Triclinic NaAlSnTeSe3 from first principles

This crystal was modelled from NaAlSnSe4 (I-4; itself a constructed crystal) by replacing 25% of the Se by Te in an ordered pattern.

Method
Our DFT code relaxed the cell in r2SCAN, with our DFT code's soft PAW datasets, plane waves to 500 eV, Gaussian smearing of 0.02 eV. That geometry also served for the hybrid HSE06 (our DFT code). A copy was also relaxed with PBEsol (our DFT code).

Computing times, on virtual CPUs of a shared AMD EPYC server
Method | k-points | One run
r2SCAN (our DFT code) | 5×5×5 | 2.1 min on 1 CPU
PBEsol (our DFT code) | 5×5×5 | 88 s on 1 CPU
HSE06 (our DFT code) | 3×3×3 | 74 s on 1 CPU
One run is the wall time to compute the 7-atom cell from scratch, at fixed geometry with those k-points, plus any analysis of its bands, orbitals and charges, which differs between methods.

Spin-orbit coupling is left out of the properties listed below, though the crystal holds Te.

Structure
The crystal is triclinic (P1). Its primitive cell in fractional coordinates:
a, b, c = 6.975, 6.716, 6.975 Å; α, β, γ = 120.04°, 124.29°, 87.07°
Na 0.0008 0.0407 0.9859
Al 0.2547 0.7512 0.5176
Te 0.1202 0.5857 0.0136
Se 0.4018 0.4353 0.5604
Se 0.5769 0.1039 0.9744
Se 0.8939 0.8441 0.4484
Sn 0.5016 0.4891 0.9997

Na has 3 Se at 2.89 to 2.93 and 1 Te at 3.20 Å; Al has 3 Se at 2.39 and 1 Te at 2.64 Å; Sn has 3 Se at 2.55 and 1 Te at 2.75 Å.

Stability
At 0 K, r2SCAN finds no imaginary vibration at the zone centre.

Properties
Property | r2SCAN | HSE06 | PBEsol
Band gap (eV) | 2.15 | 2.68 | 1.70
Formation energy (eV/atom) | −0.791 | n/a | −0.616
Volume per atom (Å³) | 31.59 | n/a | 30.52
Mean static permittivity | 8.4 | n/a | 9.6
Bulk modulus (GPa) | n/a | n/a | 18
Harmonic-mean electron mass (m_e) | 0.750 | n/a | 0.597

In r2SCAN the gap is indirect; the valence edge is mainly Te p and Se p; the conduction edge is mainly Se p, Sn s and Te p. MS1 in the program VASP has no result, as its relaxation didn't settle in 14 steps.